Relaxed structures from a DFT study of a regular Si-Si bond near the interface of SiO2 on Si(001) (model 3)

They can include metastable forms and reference structures, such as a clean host or a free molecule. Learned potentials proposed many of the starting structures, and made any amorphous part.

A reaction's end (FH7O69Si133), relaxed in r2SCAN:
210
Lattice="10.8886 0 0 0 10.8886 0 0.5359 0.1607 30.0152" pbc="T T T"
O 2.834 8.183 0.135
O 8.346 2.696 0.235
Si 4.425 4.1 0.627
Si 1.676 7.093 0.588
Si 3.956 9.305 0.607
Si 1.305 1.291 0.704
Si 9.165 9.091 0.733
Si 7.274 1.555 0.763
Si 9.456 3.769 0.822
Si 7.476 7.371 0.754
Si 2.841 5.404 1.834
Si 2.857 0.032 1.944
Si 5.602 8.204 1.929
Si 5.705 2.768 2.047
Si 8.349 5.515 1.956
Si 0.117 8.202 1.956
Si 8.328 10.838 2.086
Si 0.07 2.619 2.17
Si 4.248 6.755 3.247
Si 4.253 1.381 3.311
Si 1.516 4.085 3.314
Si 1.49 9.564 3.324
Si 7.015 4.158 3.389
Si 9.742 6.785 3.365
Si 6.868 9.559 3.397
Si 9.661 1.258 3.508
Si 2.883 8.151 4.617
Si 5.559 0.038 4.75
Si 2.887 2.735 4.68
Si 8.324 2.732 4.748
Si 0.19 5.432 4.728
Si 5.589 5.464 4.708
Si 8.309 8.164 4.68
Si 0.185 10.84 4.798
Si 1.551 6.817 6.05
Si 4.204 9.512 6.047
Si 1.537 1.37 6.079
Si 6.944 1.388 6.096
Si 4.242 4.091 6.063
Si 9.711 4.07 6.089
Si 6.961 6.816 6.07
Si 9.674 9.489 6.093
Si 5.595 2.746 7.444
Si 8.327 5.435 7.421
Si 2.895 5.462 7.428
Si 0.162 8.134 7.431
Si 5.592 8.182 7.42
Si 2.872 10.878 7.429
Si 8.334 10.9 7.422
Si 0.174 2.713 7.451
Si 4.239 1.363 8.77
Si 9.678 1.369 8.817
Si 1.541 4.084 8.782
Si 6.971 4.093 8.81
Si 4.251 6.82 8.809
Si 9.705 6.763 8.792
Si 1.5 9.521 8.79
Si 6.977 9.535 8.767
Si 2.905 2.735 10.139
Si 8.319 8.13 10.108
Si 5.639 10.93 10.1
Si 8.325 2.745 10.197
Si 11.059 5.397 10.16
Si 5.618 5.456 10.17
Si 2.871 8.183 10.162
Si 11.031 10.873 10.158
Si 4.299 9.583 11.439
Si 1.525 1.377 11.467
Si 6.923 1.398 11.541
Si 4.27 4.082 11.529
Si 1.527 6.758 11.505
Si 6.995 6.795 11.538
Si 9.643 9.482 11.476
Si 9.705 4.083 11.588
Si 2.997 0.112 12.77
Si 10.994 8.091 12.81
Si 5.608 8.203 12.808
Si 8.233 10.818 12.808
Si 11.067 2.661 12.9
Si 2.921 5.43 12.889
Si 5.612 2.786 12.978
Si 8.352 5.47 12.974
Si 1.683 9.445 13.848
Si 9.632 1.202 14.132
Si 1.541 4.071 14.246
Si 4.331 6.84 14.195
Si 4.188 1.472 14.339
Si 6.862 9.545 14.259
Si 7.025 4.105 14.398
Si 9.66 6.871 14.384
Si 0.314 10.658 15.185
Si 2.827 8.151 15.415
Si 8.382 2.536 15.617
Si 11.039 5.377 15.611
Si 5.471 10.903 15.623
Si 5.79 5.726 15.686
Si 8.245 8.314 15.715
Si 3.05 3.029 15.775
O 1.133 0.803 16.117
F 11.012 9.308 16.137
Si 10.113 3.574 16.815
Si 1.683 6.654 16.838
H 9.87 0.136 16.861
Si 4.147 4.736 16.924
Si 3.941 9.588 16.851
Si 7.022 1.137 16.988
Si 0.858 1.944 17.247
O 2.356 2.584 17.248
Si 6.89 7.155 17.272
Si 9.046 9.87 17.268
O 2.925 5.734 17.403
H 3.005 10.495 17.57
O 7.78 10.791 17.764
O 6.428 2.133 18.123
O 0.932 7.383 18.096
H 9.719 3.935 18.193
O 4.851 4.229 18.304
Si 5.285 8.508 18.392
O 9.687 9.023 18.514
O 0.421 1.188 18.605
Si 6.15 3.503 18.923
O 7.467 4.466 18.919
O 9.543 6.388 18.958
Si 10.518 7.697 18.997
Si 7.951 6.021 19.137
O 5.794 9.806 19.265
O 4.695 7.473 19.536
Si 10.938 1.158 20.172
O 5.773 3.119 20.429
O 9.332 1.046 20.453
O 11.042 8.054 20.49
O 7.707 6.329 20.73
O 0.608 2.527 20.791
Si 5.6 10.338 20.778
O 0.721 10.697 20.784
O 4.66 0.752 20.889
O 3.208 2.884 21.099
Si 4.519 7.605 21.148
Si 4.689 2.312 21.311
O 7.048 10.75 21.34
Si 10.958 9.365 21.443
O 1.551 4.896 21.461
O 2.997 7.196 21.507
Si 8.592 0.168 21.616
O 4.886 9.126 21.596
Si 1.738 3.28 21.654
O 9.387 9.652 21.738
O 5.485 6.603 21.962
Si 6.997 6.084 22.172
Si 2.315 6.004 22.358
O 7.014 4.523 22.632
O 5.217 2.514 22.83
O 0.842 9.089 22.827
O 8.704 0.973 23.007
O 3.483 5.186 23.126
O 1.492 2.789 23.171
O 7.668 6.949 23.369
O 1.358 6.616 23.501
Si 6.236 3.495 23.626
H 1.983 3.199 23.89
Si 0.669 7.989 23.995
O 10.008 7.683 24.22
Si 8.112 1.196 24.485
O 7.239 2.559 24.48
O 5.39 4.387 24.681
Si 3.949 5.104 24.661
Si 8.569 7.184 24.692
O 7.216 10.785 24.91
O 2.798 4.178 25.34
O 4.052 6.573 25.314
O 1.308 8.529 25.36
O 9.369 1.408 25.483
O 8.708 5.78 25.505
O 7.976 8.343 25.666
O 5.46 8.82 25.718
H 2.802 10.533 25.782
Si 6.91 9.54 25.913
O 0.785 2.677 26.169
Si 4.564 7.649 26.414
Si 2.145 9.398 26.437
Si 10.178 2.211 26.623
Si 2.066 3.544 26.632
O 9.363 3.577 26.963
Si 8.98 5.157 26.975
O 3.274 8.389 27.06
O 3.138 2.581 27.357
O 5.305 4.13 27.419
O 6.966 10.166 27.414
O 5.425 6.811 27.514
O 1.668 4.767 27.599
O 1.141 9.964 27.575
O 5.408 1.425 27.728
O 10.206 5.997 27.66
O 7.624 5.332 27.833
O 10.357 1.167 27.857
Si 4.596 2.791 28.017
Si 6.039 5.424 28.091
Si 6.184 0.209 28.481
Si 0.595 5.515 28.543
Si 11.039 10.762 28.572
O 9.937 9.726 29.17
O 1.381 6.724 29.277
H 7.727 7.292 29.336
O 5.124 10.165 29.279
O 7.237 0.905 29.482
O 4.453 3.08 29.606
O 10.924 4.438 29.601
H 2.36 2.389 29.721
O 5.776 5.347 29.697
O 0.948 0.351 29.892

A reaction's end (FH7O69Si133), relaxed in HSE06:
210
Lattice="10.8886 0 0 0 10.8886 0 0.5359 0.1607 30.0152" pbc="T T T"
O 2.824 8.177 0.181
O 8.322 2.699 0.276
Si 4.406 4.106 0.646
Si 1.671 7.086 0.629
Si 1.295 1.268 0.732
Si 3.941 9.3 0.652
Si 7.252 1.554 0.791
Si 7.467 7.37 0.803
Si 9.155 9.094 0.769
Si 9.439 3.763 0.858
Si 2.834 5.405 1.873
Si 2.831 0.015 1.991
Si 8.332 5.508 1.996
Si 0.101 8.194 1.988
Si 5.587 8.199 1.967
Si 5.676 2.761 2.068
Si 8.305 10.837 2.113
Si 0.053 2.603 2.191
Si 4.229 1.376 3.341
Si 1.497 4.076 3.335
Si 4.23 6.755 3.284
Si 6.984 4.154 3.414
Si 9.723 6.781 3.396
Si 1.46 9.553 3.368
Si 6.848 9.559 3.425
Si 9.636 1.257 3.534
Si 2.862 2.73 4.704
Si 0.172 5.424 4.748
Si 5.564 5.461 4.738
Si 2.859 8.144 4.652
Si 8.286 8.16 4.701
Si 5.537 0.036 4.775
Si 8.296 2.73 4.769
Si 0.149 10.838 4.829
Si 1.508 1.369 6.1
Si 6.919 1.386 6.118
Si 4.213 4.087 6.086
Si 9.686 4.069 6.104
Si 1.526 6.806 6.077
Si 6.936 6.817 6.091
Si 4.181 9.512 6.071
Si 9.633 9.488 6.12
Si 8.304 5.436 7.431
Si 0.134 8.138 7.44
Si 5.564 8.181 7.441
Si 2.844 10.879 7.444
Si 0.143 2.711 7.469
Si 5.567 2.742 7.459
Si 2.867 5.451 7.454
Si 8.289 10.893 7.456
Si 4.202 1.368 8.785
Si 9.654 1.356 8.829
Si 1.507 4.077 8.809
Si 6.947 4.09 8.81
Si 4.223 6.816 8.823
Si 9.67 6.779 8.794
Si 1.476 9.519 8.797
Si 6.913 9.546 8.81
Si 8.289 8.148 10.114
Si 2.873 2.723 10.165
Si 8.29 2.727 10.187
Si 11.027 5.422 10.155
Si 5.598 5.45 10.168
Si 2.841 8.181 10.17
Si 5.547 10.927 10.153
Si 11.021 10.873 10.169
Si 1.517 1.35 11.509
Si 6.876 1.396 11.541
Si 4.246 4.085 11.527
Si 9.674 4.086 11.537
Si 1.502 6.771 11.513
Si 6.96 6.812 11.523
Si 9.629 9.492 11.478
Si 4.187 9.586 11.515
Si 11.058 2.708 12.845
Si 10.963 8.092 12.82
Si 5.573 8.216 12.801
Si 8.221 10.837 12.789
Si 2.91 5.448 12.88
Si 8.318 5.452 12.906
Si 2.849 10.924 12.939
Si 5.558 2.773 12.977
Si 9.598 1.313 14.048
Si 1.431 9.44 14.124
Si 1.562 4.052 14.209
Si 4.274 6.891 14.196
Si 6.892 9.518 14.225
Si 6.96 4.164 14.329
Si 9.66 6.793 14.307
Si 4.199 1.406 14.372
Si 10.874 10.755 15.372
Si 8.373 2.677 15.5
Si 2.817 8.18 15.517
Si 11.101 5.395 15.557
Si 5.757 5.762 15.644
Si 8.248 8.181 15.618
Si 5.595 10.89 15.64
Si 3.031 2.969 15.748
O 1.033 0.875 16.122
Si 10.097 3.661 16.744
Si 7.259 1.154 16.893
Si 4.202 4.63 16.851
Si 1.778 6.563 16.872
Si 4.026 9.635 16.869
Si 9.38 9.754 16.867
Si 0.797 2.023 17.236
O 2.313 2.613 17.233
Si 6.907 7.133 17.248
O 3.001 5.613 17.407
O 8.336 10.909 17.403
H 3.14 10.635 17.51
O 4.998 4.011 18.127
H 9.675 4.064 18.098
O 6.734 2.006 18.182
O 1.041 7.177 18.194
O 9.97 8.982 18.189
Si 5.384 8.545 18.391
O 11.151 1.276 18.566
Si 6.285 3.397 18.869
O 7.528 4.449 18.912
Si 10.587 7.68 18.927
O 9.533 6.446 18.972
Si 7.959 6.013 19.134
O 5.962 9.838 19.245
O 4.883 7.48 19.552
F 2.668 9.232 19.583
H 2.294 8.453 19.926
Si 10.863 1.293 20.149
O 5.802 3.091 20.363
O 11.056 8.174 20.404
O 9.274 1.231 20.513
O 0.617 2.654 20.696
O 7.705 6.295 20.728
Si 5.62 10.408 20.726
O 4.607 0.772 20.776
O 0.624 10.837 20.778
O 3.22 2.955 21.028
Si 4.626 7.654 21.146
Si 4.68 2.324 21.227
O 1.59 4.984 21.419
O 3.08 7.237 21.438
Si 10.874 9.474 21.364
O 6.993 10.945 21.363
Si 8.554 0.266 21.609
Si 1.755 3.362 21.582
O 4.965 9.182 21.566
O 9.284 9.709 21.559
O 5.543 6.677 22.034
Si 7.034 6.085 22.191
Si 2.351 6.085 22.32
O 6.981 4.528 22.646
O 5.192 2.51 22.754
O 0.705 9.191 22.769
O 8.747 0.906 23.071
O 1.489 2.85 23.085
O 3.474 5.258 23.131
O 1.379 6.758 23.406
O 7.779 6.919 23.362
Si 6.191 3.468 23.593
H 1.952 3.248 23.826
Si 0.67 8.099 23.951
O 10.055 7.726 24.322
O 7.195 2.524 24.429
Si 8.089 1.181 24.51
O 5.323 4.317 24.665
Si 3.92 5.101 24.664
Si 8.607 7.195 24.724
O 7.188 10.783 24.95
O 1.4 8.69 25.244
O 2.734 4.205 25.322
O 4.067 6.546 25.349
O 9.316 1.437 25.529
O 8.74 5.799 25.545
O 7.95 8.344 25.667
O 5.44 8.807 25.752
Si 6.885 9.534 25.942
H 2.876 10.618 25.934
O 0.761 2.673 26.181
Si 4.544 7.637 26.443
Si 2.163 9.445 26.449
Si 2.037 3.554 26.628
Si 10.157 2.219 26.655
O 9.363 3.594 27.007
Si 8.981 5.173 27.017
O 3.237 8.371 27.057
O 3.135 2.613 27.339
O 5.319 4.128 27.438
O 6.926 10.16 27.444
O 1.632 4.758 27.612
O 5.395 6.809 27.556
O 1.091 9.937 27.56
O 10.195 6.007 27.721
O 5.374 1.425 27.773
O 7.613 5.357 27.848
O 10.349 1.161 27.873
Si 4.58 2.806 28.031
Si 6.031 5.427 28.119
Si 6.157 0.21 28.516
Si 0.587 5.506 28.585
Si 11.028 10.75 28.582
O 9.93 9.728 29.208
O 1.392 6.696 29.321
O 5.11 10.173 29.333
H 7.718 7.286 29.388
O 7.218 0.91 29.505
O 4.41 3.115 29.611
O 10.913 4.435 29.644
O 5.773 5.341 29.722
H 2.383 2.37 29.774
O 0.968 0.338 29.879

A reaction's end (FH7O69Si133), relaxed in HSE06:
210
Lattice="10.8886 0 0 0 10.8886 0 0.5359 0.1607 30.0152" pbc="T T T"
O 2.838 8.206 0.171
O 8.333 2.728 0.27
Si 4.428 4.125 0.639
Si 1.684 7.115 0.616
Si 3.956 9.328 0.642
Si 1.31 1.298 0.717
Si 7.27 1.577 0.782
Si 7.483 7.398 0.798
Si 9.175 9.115 0.767
Si 9.445 3.796 0.856
Si 2.852 5.433 1.855
Si 2.851 0.05 1.976
Si 8.346 5.54 1.995
Si 0.122 8.222 1.983
Si 5.604 8.232 1.957
Si 5.698 2.788 2.062
Si 8.328 10.866 2.104
Si 0.072 2.638 2.175
Si 4.249 1.407 3.332
Si 1.515 4.111 3.321
Si 4.247 6.787 3.267
Si 7.001 4.185 3.407
Si 9.743 6.814 3.39
Si 1.484 9.589 3.352
Si 6.868 9.592 3.415
Si 9.656 1.296 3.517
Si 2.883 8.181 4.636
Si 2.883 2.768 4.689
Si 0.196 5.46 4.739
Si 5.583 5.498 4.722
Si 8.309 8.198 4.692
Si 5.561 0.071 4.766
Si 8.321 2.767 4.757
Si 0.175 10.883 4.805
Si 1.529 1.408 6.082
Si 6.946 1.425 6.105
Si 4.234 4.128 6.068
Si 9.708 4.107 6.093
Si 1.55 6.849 6.062
Si 6.955 6.853 6.075
Si 4.204 9.547 6.059
Si 9.664 9.54 6.095
Si 8.325 0.048 7.439
Si 5.593 2.788 7.438
Si 2.895 5.496 7.438
Si 8.326 5.478 7.416
Si 0.165 8.199 7.414
Si 5.59 8.217 7.428
Si 2.867 10.92 7.425
Si 0.168 2.751 7.453
Si 4.227 1.415 8.755
Si 9.683 1.403 8.82
Si 1.531 4.125 8.784
Si 6.968 4.133 8.798
Si 4.251 6.854 8.816
Si 9.687 6.853 8.752
Si 1.511 9.562 8.791
Si 6.952 9.583 8.783
Si 5.587 0.083 10.102
Si 2.906 2.775 10.136
Si 11.054 5.511 10.091
Si 8.309 8.187 10.111
Si 8.315 2.778 10.175
Si 5.625 5.491 10.167
Si 2.883 8.226 10.168
Si 11.051 10.916 10.159
Si 1.56 1.402 11.477
Si 6.891 1.428 11.51
Si 4.268 4.126 11.525
Si 9.687 4.214 11.461
Si 1.527 6.812 11.494
Si 6.979 6.851 11.536
Si 9.657 9.533 11.467
Si 4.273 9.625 11.486
Si 11.107 2.868 12.707
Si 10.997 8.134 12.807
Si 5.62 8.261 12.84
Si 8.236 10.881 12.764
Si 2.949 0.088 12.876
Si 2.939 5.503 12.877
Si 8.335 5.5 12.928
Si 5.588 2.802 12.963
Si 9.592 1.54 13.825
Si 1.543 9.494 14.021
Si 1.582 4.098 14.183
Si 4.275 6.947 14.23
Si 6.963 4.179 14.345
Si 9.697 6.841 14.325
Si 6.971 9.542 14.275
Si 4.256 1.43 14.376
Si 10.9 10.934 14.927
H 9.747 10.08 15.342
Si 8.386 2.661 15.486
Si 11.103 5.401 15.546
Si 2.777 8.218 15.557
Si 3.011 2.966 15.722
Si 5.72 5.749 15.669
Si 8.294 8.17 15.719
Si 5.626 10.881 15.67
O 0.803 0.87 16.07
Si 10.079 3.673 16.727
Si 7.329 1.088 16.916
Si 4.132 4.638 16.873
Si 1.694 6.594 16.917
Si 4.054 9.615 16.905
Si 0.728 1.999 17.211
O 2.274 2.509 17.156
Si 6.935 7.035 17.289
Si 9.29 9.496 17.321
F 10.871 9.754 17.269
O 2.932 5.634 17.439
O 8.438 10.881 17.491
H 3.193 10.577 17.648
O 4.942 3.958 18.117
H 9.603 4.062 18.058
O 6.716 1.95 18.16
O 0.838 7.21 18.17
Si 5.398 8.463 18.409
O 11.177 1.315 18.599
O 9.347 8.588 18.684
Si 6.219 3.318 18.864
O 7.469 4.343 18.952
Si 10.448 7.454 19.134
Si 7.954 5.875 19.191
O 9.579 6.083 19.166
O 5.987 9.739 19.28
O 4.749 7.45 19.537
Si 10.878 1.16 20.165
O 5.736 3.007 20.353
O 9.285 1.056 20.503
O 11.028 7.967 20.555
O 7.617 6.264 20.74
O 0.648 10.643 20.665
O 4.636 0.68 20.805
Si 5.632 10.303 20.763
O 0.592 2.467 20.863
O 3.186 2.827 21.084
Si 4.519 7.581 21.141
Si 4.661 2.232 21.26
Si 10.919 9.341 21.412
O 7.015 10.774 21.426
O 1.545 4.853 21.478
O 2.994 7.155 21.454
O 4.873 9.109 21.558
Si 8.575 0.152 21.656
Si 1.736 3.237 21.681
O 9.35 9.624 21.704
O 5.46 6.617 22.021
Si 6.956 6.05 22.201
Si 2.294 5.998 22.34
O 6.937 4.489 22.64
O 5.201 2.436 22.773
O 0.807 9.14 22.807
O 8.742 0.907 23.065
O 3.45 5.201 23.141
O 1.535 2.762 23.204
O 1.331 6.658 23.447
O 7.677 6.893 23.382
Si 6.176 3.426 23.605
H 1.978 3.225 23.92
Si 0.651 8.026 23.965
O 9.994 7.715 24.216
O 7.202 2.514 24.448
Si 8.105 1.177 24.514
O 5.306 4.277 24.671
Si 3.919 5.087 24.668
Si 8.573 7.18 24.698
O 7.213 10.774 24.954
O 4.097 6.545 25.324
O 1.307 8.56 25.321
O 2.733 4.22 25.356
O 9.339 1.441 25.523
O 8.748 5.791 25.524
O 7.954 8.328 25.67
O 5.449 8.817 25.751
H 2.811 10.539 25.806
Si 6.9 9.529 25.945
O 0.775 2.684 26.212
Si 4.555 7.637 26.427
Si 2.133 9.397 26.428
Si 10.165 2.225 26.659
Si 2.052 3.559 26.66
O 9.365 3.598 27.006
Si 8.995 5.179 27.001
O 3.244 8.362 27.04
O 3.158 2.613 27.351
O 5.343 4.137 27.436
O 6.949 10.16 27.445
O 5.406 6.815 27.544
O 1.12 9.956 27.563
O 1.663 4.762 27.651
O 10.22 6.016 27.686
O 5.406 1.438 27.76
O 7.634 5.38 27.841
O 10.349 1.165 27.876
Si 4.607 2.814 28.029
Si 6.051 5.44 28.111
Si 6.183 0.223 28.508
Si 0.598 5.534 28.58
Si 11.046 10.762 28.58
O 9.954 9.736 29.204
O 1.393 6.736 29.31
O 5.126 10.194 29.323
H 7.739 7.31 29.381
O 7.24 0.925 29.5
O 4.441 3.122 29.611
O 10.909 4.481 29.644
O 5.795 5.358 29.715
H 2.392 2.397 29.752
O 0.981 0.361 29.878
